Relaxed surfaces of CsSr2Ir4Ni2As2Si2Ge2 (I4/mmm)

Miller indices refer to the conventional cell with roughly a = 4.1 Å, c = 35.8 Å. A slab's termination, or an adsorbate's site, needn't be the most stable one. Unless it was free, the lattice is the bulk crystal's, which may come from another functional.

A (001) slab (4 As, 2 Cs, 4 Ge, 8 Ir, 4 Ni, 4 Si and 4 Sr atoms), relaxed in r2SCAN:
30
Lattice="5.7882 0 0 0 5.7882 0 0 0 34.3192" pbc="T T F"
Cs 0 0 8.483
As 2.894 0 10.481
As 0 2.894 10.482
Ir 1.448 1.448 11.866
Ir 4.34 1.448 11.866
Ir 1.448 4.34 11.866
Ir 4.34 4.34 11.866
Si 0 0 13.057
Si 2.894 2.894 13.058
Sr 2.894 0 14.583
Sr 0 2.894 14.581
Ge 0 0 16.003
Ge 2.894 2.894 16.013
Ni 1.443 1.447 17.16
Ni 4.345 1.447 17.16
Ni 1.443 4.341 17.16
Ni 4.345 4.341 17.16
Ge 2.894 0 18.306
Ge 0 2.894 18.316
Sr 0 0 19.738
Sr 2.894 2.894 19.736
Si 2.894 0 21.261
Si 0 2.894 21.262
Ir 1.448 1.446 22.454
Ir 4.34 1.446 22.454
Ir 1.448 4.342 22.454
Ir 4.34 4.342 22.454
As 0 0 23.838
As 2.894 2.894 23.838
Cs 0 2.894 25.836

A (101) slab (6 As, 3 Cs, 6 Ge, 12 Ir, 6 Ni, 6 Si and 6 Sr atoms), relaxed in r2SCAN:
45
Lattice="4.0929 0 0 -2.0464 18.0556 0 0 0 28.0571" pbc="T T F"
As 2.046 2.777 7.874
Sr 2.046 6.071 8.365
Ir 0 3.653 8.538
Ge 2.046 9.727 9.037
Ni 0 8.682 9.309
Si 2.046 12.553 9.291
Cs 2.046 17.87 9.49
Ir 0 13.586 9.623
Ir 2.046 3.292 10.456
Si 0 4.451 10.668
Ge 0 6.998 10.862
Ni 2.046 8.247 10.935
Sr 0 10.963 11.22
Ir 2.046 13.691 11.497
As 0 15.053 11.564
As 2.046 1.609 12.233
Ir 0 2.921 12.476
Sr 2.046 5.605 12.893
Ni 0 8.153 12.856
Ge 2.046 9.183 13.102
Si 2.046 12.373 13.41
Ir 0 13.568 13.553
Cs 2.046 17.128 14.029
Ir 2.046 2.632 14.505
Si 0 3.827 14.647
Ge 0 7.017 14.955
Ni 2.046 8.047 15.201
Sr 0 10.595 15.165
Ir 2.046 13.279 15.581
As 0 14.591 15.824
As 2.046 1.147 16.494
Ir 0 2.509 16.561
Sr 2.046 5.237 16.837
Ni 0 7.953 17.122
Ge 2.046 9.202 17.195
Si 2.046 11.749 17.389
Ir 0 12.908 17.601
Ir 2.046 2.614 18.434
Cs 2.046 16.386 18.567
Ni 2.046 7.518 18.748
Si 0 3.647 18.766
Ge 0 6.473 19.02
Ir 2.046 12.547 19.519
Sr 0 10.129 19.692
As 0 13.423 20.183

A (116) slab (8 As, 4 Cs, 8 Ge, 16 Ir, 8 Ni, 8 Si and 8 Sr atoms), relaxed in r2SCAN with the first 26 atoms held:
60
Lattice="5.7882 0 0 0 19.9299 0 0 0 26.2032" pbc="T T F"
Si 2.894 0.607 11.318
Ir 1.447 10.943 11.498
Ir 4.341 10.943 11.498
Sr 0 7.867 11.617
Ni 1.447 4.922 11.799
Ni 4.341 4.922 11.799
Cs 0 14.887 11.799
Sr 0 1.976 11.981
Ir 1.447 18.83 12.1
Ir 4.341 18.83 12.1
Si 2.894 9.237 12.28
Ge 2.894 3.255 12.6
As 2.894 16.961 12.803
As 0 11.551 13.4
Ge 0 5.327 13.603
Si 0 19.276 13.923
Ir 1.447 9.682 14.103
Ir 4.341 9.682 14.103
Sr 2.894 6.606 14.222
Ni 1.447 3.661 14.404
Ni 4.341 3.661 14.404
Cs 2.894 13.626 14.404
Sr 2.894 0.715 14.586
Ir 1.447 17.57 14.705
Ir 4.341 17.57 14.705
Si 0 7.976 14.885
As 0 13.679 7.93
Ge 0 7.972 8.432
Sr 2.894 9.317 8.544
Cs 2.894 16.244 8.509
Si 0 1.934 8.827
Ir 1.439 12.186 9.011
Ir 4.349 12.186 9.011
Sr 2.894 3.345 9.094
Ni 1.257 6.3 9.43
Ni 4.531 6.3 9.43
Ir 1.447 0.325 9.58
Ir 4.341 0.325 9.58
Si 0 10.448 9.654
Ge 0 4.421 9.941
As 0 18.377 10.116
As 2.894 12.854 10.758
Ge 2.894 6.675 10.976
Ge 0 1.907 15.227
As 0 15.659 15.445
As 2.894 10.136 16.087
Ge 2.894 4.162 16.262
Si 2.894 18.065 16.55
Ir 1.447 8.258 16.623
Ir 4.342 8.258 16.623
Ni 1.637 2.282 16.774
Ni 4.152 2.282 16.774
Sr 0 5.238 17.11
Ir 1.455 16.327 17.193
Ir 4.333 16.327 17.193
Si 2.894 6.648 17.377
Cs 0 12.268 17.694
Sr 0 19.195 17.659
Ge 2.894 0.61 17.771
As 2.894 14.833 18.273

A (118) slab (10 As, 5 Cs, 10 Ge, 20 Ir, 10 Ni, 10 Si and 10 Sr atoms), relaxed in r2SCAN with the first 25 atoms held:
75
Lattice="5.7882 0 0 2.8941 21.3502 0 0 0 28.3265" pbc="T T F"
Sr 2.894 11.267 12.016
Ir 4.341 14.334 12.273
Ir 7.235 14.334 12.273
Ge 5.788 6.57 12.429
Si 5.788 12.545 12.841
Cs 2.894 18.212 13.053
Si 2.894 2.528 13.266
Ge 2.894 8.504 13.677
Ir 1.447 0.739 13.833
Ir 4.341 0.739 13.833
Sr 5.788 3.806 14.091
As 2.894 14.706 14.236
Ni 1.447 6.752 14.269
Ni 4.341 6.752 14.269
As 5.788 20.148 14.303
Sr 5.788 9.698 14.448
Ir 4.341 12.765 14.705
Ir 7.235 12.765 14.705
Ge 2.894 5 14.861
Si 2.894 10.976 15.273
Cs 5.788 16.642 15.485
Si 5.788 0.959 15.697
Ge 5.788 6.934 16.109
Ir 4.341 20.52 16.265
Ir 7.235 20.52 16.265
Cs 5.788 1.925 7.011
Si 2.894 5.825 8.554
Ge 2.894 11.832 8.865
Sr 5.788 7.179 8.997
As 2.894 17.516 9.075
Ir 1.458 4.146 9.153
Ir 4.331 4.146 9.153
Sr 5.788 13.106 9.173
As 2.894 2.179 9.381
Ni 1.634 10.047 9.634
Ni 4.154 10.047 9.634
Ge 2.894 8.13 9.934
Ir 4.327 15.891 9.957
Ir 7.249 15.891 9.957
Cs 5.788 19.8 10.262
Si 2.894 14.085 10.384
Si 5.788 4.216 10.947
Ge 5.788 10.218 11.222
Ir 1.452 2.354 11.403
Ir 4.336 2.354 11.403
Sr 2.894 5.435 11.693
Ni 1.409 8.358 11.804
Ni 4.379 8.358 11.804
As 5.788 16.311 11.772
As 5.788 0.435 11.86
Sr 2.894 2.187 16.448
Ni 1.4 5.137 16.728
Ni 4.388 5.137 16.728
As 5.788 13.044 16.677
Sr 2.894 8.071 16.843
As 2.894 18.538 16.78
Ir 4.336 11.132 17.139
Ir 7.24 11.132 17.139
Ge 5.788 3.254 17.291
Si 5.788 9.254 17.562
Si 5.788 20.79 18.151
Ge 2.894 5.398 18.59
Ir 4.35 18.992 18.592
Ir 7.226 18.992 18.592
Cs 2.894 15.017 18.72
Ni 1.643 3.468 18.853
Ni 4.146 3.468 18.853
As 2.894 11.268 19.156
Sr 5.788 0.407 19.402
Ir 1.42 9.341 19.369
Ir 4.368 9.341 19.369
As 5.788 17.394 19.501
Ge 2.894 1.684 19.62
Sr 5.788 6.315 19.585
Si 2.894 7.678 19.937

A (103) slab (6 As, 3 Cs, 6 Ge, 12 Ir, 6 Ni, 6 Si and 6 Sr atoms), relaxed in r2SCAN:
45
Lattice="4.0929 0 0 -2.0464 18.9607 0 0 0 27.2825" pbc="T T F"
Si 2.046 11.183 7.981
Ge 0 5.263 8.33
As 0 18.418 8.465
Ir 0 11.322 8.778
Ni 2.046 5.78 9.034
Ir 0 0.249 9.255
Sr 0 8.369 9.284
Sr 2.046 2.682 9.446
Cs 2.046 15.261 9.387
Ir 2.046 10.926 10.589
Ni 0 5.245 10.696
As 0 12.18 11.054
Ir 0 18.601 11.083
Ge 2.046 6.384 11.196
Si 0 0.768 11.477
Si 2.046 8.999 11.946
Ge 0 3.423 12.26
Ir 0 10.113 12.397
As 0 16.627 12.505
Ni 2.046 4.522 12.617
Ir 2.046 17.894 12.99
Sr 0 6.879 13.513
Cs 2.046 13.66 13.641
Sr 2.046 1.48 13.77
Ir 2.046 9.426 14.293
Ni 0 3.836 14.665
As 0 10.692 14.778
Ir 0 17.206 14.886
Ge 2.046 4.936 15.023
Si 2.046 18.321 15.337
Si 2.046 7.591 15.805
Ge 0 1.975 16.087
Ir 0 8.719 16.2
As 0 15.14 16.228
Ni 2.046 3.114 16.587
Ir 2.046 16.393 16.694
Sr 0 5.677 17.836
Cs 2.046 12.058 17.896
Ir 2.046 8.109 18.028
Sr 0 18.95 17.998
Ni 0 2.579 18.248
Ir 0 15.997 18.505
As 0 8.902 18.818
Ge 2.046 3.096 18.952
Si 2.046 16.136 19.302

A (102) slab (12 As, 6 Cs, 12 Ge, 24 Ir, 12 Ni, 12 Si and 12 Sr atoms), relaxed in r2SCAN with the first 36 atoms held:
90
Lattice="4.0929 0 0 0 36.8005 0 0 0 29.3209" pbc="T T F"
Ir 2.046 1.768 12.486
Ir 2.046 20.168 12.486
Si 2.046 11.37 12.578
Si 0 2.933 12.752
Ir 0 12.535 12.844
Ir 0 30.936 12.844
Sr 0 22.817 13.091
As 2.046 32.277 13.15
Ge 0 5.802 13.407
Ni 2.046 6.924 13.663
Cs 2.046 16.124 13.663
Ni 2.046 25.324 13.663
Ge 0 26.446 13.919
Sr 0 9.432 14.235
As 2.046 36.771 14.176
Ir 0 1.313 14.482
Ir 0 19.713 14.482
Si 0 29.315 14.573
Si 2.046 20.878 14.748
Ir 2.046 12.08 14.839
Ir 2.046 30.48 14.839
Sr 2.046 3.961 15.086
As 0 13.422 15.145
Ge 2.046 23.747 15.402
Ni 0 6.469 15.658
Ni 0 24.869 15.658
Cs 0 34.069 15.658
Ge 2.046 7.591 15.914
As 0 17.916 16.171
Sr 2.046 27.377 16.23
Ir 2.046 0.858 16.477
Ir 2.046 19.258 16.477
Si 2.046 10.46 16.569
Si 0 2.023 16.743
Ir 0 11.625 16.834
Ir 0 30.025 16.834
As 0 20.597 7.892
Si 2.046 13.02 8.329
Ir 2.046 21.382 8.663
Sr 0 23.814 8.825
Ir 0 13.258 9.101
Cs 2.046 17.382 9.236
Ge 0 7.192 9.301
As 2.046 1.367 9.894
Ge 0 27.37 9.876
Ni 2.046 7.773 9.952
Sr 0 10.398 9.972
Ni 2.046 26.307 10.03
Ir 0 20.78 10.523
Si 0 30.18 10.502
Ir 0 2.233 10.598
Sr 2.046 4.707 10.671
Si 2.046 21.91 10.869
Ir 2.046 13.093 10.953
Ir 2.046 31.157 10.987
As 0 14.405 11.241
Cs 0 35.131 11.181
Ge 2.046 24.513 11.446
Ni 0 25.729 11.644
Ni 0 7.434 11.653
Ge 2.046 8.606 12.036
As 0 18.904 12.114
Sr 2.046 28.311 12.187
Sr 0 21.882 17.134
As 2.046 31.29 17.207
Ge 0 4.787 17.285
Ni 2.046 5.959 17.668
Ni 2.046 24.464 17.677
Ge 0 25.68 17.875
Cs 2.046 15.063 18.14
As 2.046 35.788 18.08
Ir 0 19.036 18.334
Ir 0 0.3 18.368
Si 0 28.283 18.452
Sr 0 8.686 18.65
Ir 2.046 11.16 18.723
Si 2.046 20.014 18.819
Ir 2.046 29.414 18.798
Sr 2.046 2.995 19.348
Ni 0 23.887 19.291
Ni 0 5.62 19.369
As 0 12.026 19.427
Ge 2.046 22.823 19.444
Ge 2.046 6.201 20.02
Cs 0 32.812 20.085
Ir 2.046 0.135 20.22
Sr 2.046 26.379 20.496
Ir 0 28.812 20.658
Si 0 0.373 20.992
As 2.046 29.597 21.429

A (102) slab (12 As, 6 Cs, 12 Ge, 24 Ir, 12 Ni, 12 Si and 12 Sr atoms), relaxed in r2SCAN with the first 36 atoms held:
90
Lattice="4.0929 0 0 0 36.8005 0 0 0 29.3209" pbc="T T F"
Ir 2.046 1.768 12.486
Ir 2.046 20.168 12.486
Si 2.046 11.37 12.578
Si 0 2.933 12.752
Ir 0 12.535 12.844
Ir 0 30.936 12.844
Sr 0 22.817 13.091
As 2.046 32.277 13.15
Ge 0 5.802 13.407
Ni 2.046 6.924 13.663
Cs 2.046 16.124 13.663
Ni 2.046 25.324 13.663
Ge 0 26.446 13.919
Sr 0 9.432 14.235
As 2.046 36.771 14.176
Ir 0 1.313 14.482
Ir 0 19.713 14.482
Si 0 29.315 14.573
Si 2.046 20.878 14.748
Ir 2.046 12.08 14.839
Ir 2.046 30.48 14.839
Sr 2.046 3.961 15.086
As 0 13.422 15.145
Ge 2.046 23.747 15.402
Ni 0 6.469 15.658
Ni 0 24.869 15.658
Cs 0 34.069 15.658
Ge 2.046 7.591 15.914
As 0 17.916 16.171
Sr 2.046 27.377 16.23
Ir 2.046 0.858 16.477
Ir 2.046 19.258 16.477
Si 2.046 10.46 16.569
Si 0 2.023 16.743
Ir 0 11.625 16.834
Ir 0 30.025 16.834
As 0 20.628 7.881
Ir 2.046 3.025 8.733
Si 0 4.109 8.743
Ir 2.046 21.398 8.664
Sr 0 23.833 8.828
Cs 2.046 17.57 9.285
Ge 0 6.783 9.365
Ge 0 27.372 9.872
Ni 2.046 7.687 9.958
Ni 2.046 26.308 10.027
As 2.046 1.045 10.115
Sr 0 10.544 10.051
Ir 0 2.342 10.498
Ir 0 20.787 10.525
Si 0 30.183 10.498
As 0 13.942 10.577
Ir 2.046 12.889 10.898
Si 2.046 21.914 10.873
Ir 2.046 31.155 10.986
Sr 2.046 4.942 11.079
Cs 0 34.918 11.247
Ge 2.046 24.518 11.446
Ni 0 25.734 11.643
Ni 0 7.481 11.676
Ge 2.046 8.667 12.011
As 0 18.901 12.119
Sr 2.046 28.311 12.183
Sr 0 21.882 17.137
As 2.046 31.292 17.202
Ge 0 4.726 17.31
Ni 2.046 5.912 17.645
Ni 2.046 24.46 17.678
Ge 0 25.675 17.875
Cs 2.046 15.276 18.074
Sr 0 8.451 18.242
Ir 0 19.039 18.335
Ir 0 0.504 18.423
Si 0 28.279 18.448
As 2.046 36.251 18.744
Ir 2.046 11.051 18.823
Si 2.046 20.01 18.823
Ir 2.046 29.407 18.796
As 0 12.348 19.206
Sr 2.046 2.849 19.27
Ni 0 23.885 19.294
Ni 0 5.706 19.363
Ge 2.046 22.821 19.449
Ge 2.046 6.61 19.956
Cs 0 32.624 20.036
Sr 2.046 26.36 20.493
Si 2.046 9.284 20.578
Ir 0 10.368 20.588
Ir 0 28.795 20.657
As 2.046 29.565 21.44

A (100) slab (10 As, 5 Cs, 10 Ge, 20 Ir, 10 Ni, 10 Si and 10 Sr atoms), relaxed in r2SCAN:
75
Lattice="4.0929 0 0 0 35.8785 0 0 0 24.5658" pbc="T T F"
As 2.046 3.04 7.701
As 2.046 32.839 7.701
Sr 2.046 6.388 7.866
Sr 2.046 29.491 7.866
Ge 2.046 10.119 8.126
Si 2.046 12.907 8.141
Cs 2.046 17.939 8.056
Si 2.046 22.971 8.141
Ge 2.046 25.76 8.126
Ir 0 3.985 8.271
Ir 0 31.894 8.271
Ir 0 13.962 8.376
Ir 0 21.916 8.376
Ni 0 9.099 8.496
Ni 0 26.779 8.496
Cs 0 0 9.443
Ir 2.046 3.825 10.224
Ni 2.046 8.859 10.172
Sr 0 11.499 10.24
Ir 2.046 14.228 10.24
As 0 15.591 10.18
As 0 20.287 10.18
Ir 2.046 21.651 10.24
Sr 0 24.379 10.24
Ni 2.046 27.02 10.172
Ir 2.046 32.054 10.224
Si 0 5.009 10.29
Ge 0 7.641 10.261
Ge 0 28.238 10.261
Si 0 30.87 10.29
As 2.046 2.44 12.283
Ir 0 3.739 12.283
Sr 2.046 6.374 12.283
Ni 0 8.848 12.283
Ge 2.046 9.937 12.283
Si 2.046 13.087 12.283
Ir 0 14.295 12.283
Cs 2.046 17.939 12.283
Ir 0 21.583 12.283
Si 2.046 22.791 12.283
Ge 2.046 25.941 12.283
Ni 0 27.031 12.283
Sr 2.046 29.504 12.283
Ir 0 32.139 12.283
As 2.046 33.439 12.283
Ir 2.046 3.825 14.342
Si 0 5.009 14.276
Ge 0 7.641 14.305
Sr 0 11.499 14.326
Ir 2.046 14.228 14.326
Ir 2.046 21.651 14.326
Sr 0 24.379 14.326
Ge 0 28.238 14.305
Si 0 30.87 14.276
Ir 2.046 32.054 14.342
Ni 2.046 8.859 14.394
As 0 15.591 14.386
As 0 20.287 14.386
Ni 2.046 27.02 14.394
Cs 0 0 15.123
Ni 0 9.099 16.07
Ni 0 26.779 16.07
Ir 0 13.962 16.19
Ir 0 21.916 16.19
Ir 0 3.985 16.295
Ir 0 31.894 16.295
Ge 2.046 10.119 16.439
Si 2.046 12.907 16.425
Si 2.046 22.971 16.425
Ge 2.046 25.76 16.439
Cs 2.046 17.939 16.51
Sr 2.046 6.388 16.699
Sr 2.046 29.491 16.699
As 2.046 3.04 16.864
As 2.046 32.839 16.864

A (104) slab (12 As, 6 Cs, 12 Ge, 24 Ir, 12 Ni, 12 Si and 12 Sr atoms), relaxed in r2SCAN with the first 34 atoms held:
90
Lattice="4.0929 0 0 0 39.4372 0 0 0 27.4989" pbc="T T F"
Sr 2.046 1.573 11.751
As 0 16.718 11.914
As 2.046 31.394 11.862
Sr 0 7.102 12.024
Ge 2.046 22.584 12.341
Ir 2.046 17.97 12.485
Ir 2.046 37.689 12.485
Si 0 28.205 12.656
Ni 0 3.913 12.819
Cs 2.046 13.772 12.819
Ni 0 23.631 12.819
Si 0 38.776 12.981
Ir 2.046 9.573 13.152
Ir 2.046 29.292 13.152
Ge 2.046 4.96 13.296
Sr 0 20.442 13.613
As 0 10.826 13.724
As 2.046 35.587 13.775
Sr 2.046 25.971 13.886
Ge 0 2.016 14.203
Ir 0 17.121 14.347
Ir 0 36.839 14.347
Si 2.046 7.637 14.518
Ni 2.046 3.063 14.68
Ni 2.046 22.782 14.68
Cs 0 32.641 14.68
Si 2.046 18.208 14.843
Ir 0 8.724 15.014
Ir 0 28.443 15.014
Ge 0 23.829 15.158
Sr 2.046 39.311 15.474
As 0 15.019 15.637
As 2.046 29.695 15.585
Sr 0 5.403 15.748
As 0 19.001 8.09
Sr 0 9.193 8.284
Ge 2.046 24.765 8.592
Si 0 30.596 8.745
Cs 2.046 15.863 8.858
Ir 2.046 19.708 8.96
Ir 2.046 0.202 9.053
Si 0 1.253 9.256
Ni 0 25.209 9.351
Ni 0 5.803 9.494
Ge 2.046 6.864 9.499
Ir 2.046 11.183 9.531
As 0 12.292 9.46
Sr 0 22.096 9.462
Ir 2.046 30.684 9.547
Sr 2.046 27.736 9.899
As 2.046 37.429 10.021
Ge 0 3.697 10.447
Cs 0 34.357 10.559
Ir 0 18.877 10.711
Ir 0 38.627 10.65
Si 2.046 9.281 10.829
Ni 2.046 4.854 10.888
Ni 2.046 24.535 10.947
Si 2.046 19.966 11.226
Ir 0 10.395 11.305
Ir 0 30.173 11.355
Ge 0 25.599 11.564
Ge 2.046 20.814 15.935
Ir 2.046 16.24 16.144
Ir 2.046 36.018 16.193
Si 0 26.446 16.273
Ni 0 2.122 16.611
Ni 0 21.878 16.552
Si 0 37.131 16.67
Ir 2.046 7.786 16.849
Ir 2.046 27.536 16.788
Cs 2.046 12.056 16.94
Ge 2.046 3.278 17.052
As 0 8.984 17.478
Sr 0 18.677 17.6
Ge 0 0.111 18
Ni 2.046 1.173 18.005
Ir 0 15.729 17.952
Sr 2.046 24.317 18.037
As 2.046 34.121 18.039
Ir 0 35.229 17.968
Ni 2.046 21.203 18.147
Si 2.046 5.723 18.243
Ir 0 6.773 18.446
Ir 0 26.705 18.539
Cs 0 30.55 18.641
Si 2.046 15.817 18.754
Ge 0 21.647 18.907
Sr 2.046 37.22 19.215
As 2.046 27.412 19.409

A (105) slab (6 As, 3 Cs, 6 Ge, 12 Ir, 6 Ni, 6 Si and 6 Sr atoms), relaxed in r2SCAN with the first 17 atoms held:
45
Lattice="4.0929 0 0 -2.0464 20.6522 0 0 0 26.9534" pbc="T T F"
Ir 2.046 1.17 11.745
Ir 0 13.399 11.653
Sr 0 10.025 12.085
Si 0 2.208 12.337
Ni 0 6.777 12.588
As 0 19.612 12.841
Ge 2.046 7.777 13.158
Ir 2.046 12.385 13.431
Ir 0 0.156 13.523
Cs 2.046 16.597 13.477
Ge 0 4.764 13.795
As 0 13.581 14.112
Ni 2.046 5.763 14.366
Si 2.046 10.333 14.616
Sr 2.046 2.516 14.869
Ir 0 11.371 15.208
Ir 0 19.794 15.3
Ir 2.046 3.435 8.508
Sr 0 12.466 8.544
Si 0 4.463 8.798
As 2.046 1.143 9.266
Ni 0 8.992 9.44
Ge 2.046 10.048 9.547
Cs 2.046 18.764 9.78
Ir 0 2.282 10.006
Ir 2.046 14.339 9.967
As 0 15.447 9.997
Ge 0 6.811 10.201
Ni 2.046 7.917 10.741
Si 2.046 12.322 11.088
Sr 2.046 4.617 11.297
Sr 0 7.924 15.657
Si 0 0.218 15.865
Ni 0 4.624 16.212
Ge 2.046 5.73 16.753
Ir 2.046 10.259 16.947
As 0 17.746 16.956
Ir 2.046 18.854 16.986
Cs 2.046 14.429 17.173
Ge 0 2.493 17.406
Ni 2.046 3.549 17.514
As 0 11.398 17.688
Si 2.046 8.077 18.155
Sr 2.046 0.075 18.409
Ir 0 9.106 18.445

A (114) slab (8 As, 4 Cs, 8 Ge, 16 Ir, 8 Ni, 8 Si and 8 Sr atoms), relaxed in r2SCAN with the first 23 atoms held:
60
Lattice="5.7882 0 0 2.8941 18.8499 0 0 0 27.277" pbc="T T F"
As 5.788 14.879 11.614
Ge 2.894 6.552 11.968
Ir 1.447 2.17 12.075
Ir 4.341 2.17 12.075
Cs 2.894 17.073 12.321
Ir 4.341 13.125 12.568
Ir 7.235 13.125 12.568
Ge 5.788 8.743 12.675
As 2.894 0.416 13.029
Sr 2.894 10.095 13.111
Si 5.788 11.543 13.578
Ni 1.447 7.203 13.699
Ni 4.341 7.203 13.699
Si 5.788 2.863 13.819
Sr 2.894 4.311 14.286
As 2.894 13.991 14.368
Ge 5.788 5.664 14.722
Ir 1.447 1.281 14.829
Ir 4.341 1.281 14.829
Cs 5.788 16.184 15.076
Ir 4.341 12.236 15.323
Ir 7.235 12.236 15.323
Ge 2.894 7.854 15.429
Sr 2.894 6.037 8.43
Si 5.788 4.709 8.455
Ni 1.65 8.786 8.479
Ni 4.139 8.786 8.479
As 2.894 15.377 8.671
Cs 5.788 17.974 8.93
Ge 5.788 7.322 9.126
Ir 1.475 3.251 9.44
Ir 4.313 3.251 9.44
Sr 5.788 11.24 9.51
Ir 4.334 14.033 9.932
Ir 7.243 14.033 9.932
Ge 2.894 9.796 10.077
As 5.788 1.452 10.188
Si 2.894 12.412 10.813
Ni 1.426 8.09 10.949
Ni 4.362 8.09 10.949
Si 2.894 3.842 11.157
Sr 5.788 5.199 11.563
Sr 5.788 9.209 15.788
As 2.894 18.373 15.86
Si 2.894 10.555 16.235
Ni 1.458 6.297 16.454
Ni 4.33 6.297 16.454
Si 2.894 2.072 16.574
As 5.788 12.903 17.247
Ge 2.894 4.715 17.424
Ir 1.452 0.461 17.485
Ir 4.336 0.461 17.485
Sr 5.788 3.373 17.678
Ir 4.325 11.078 17.948
Ir 7.251 11.078 17.948
Ge 5.788 7.008 18.185
Cs 2.894 15.265 18.439
Sr 2.894 8.155 18.836
Si 5.788 9.534 18.823
As 5.788 17.983 18.758
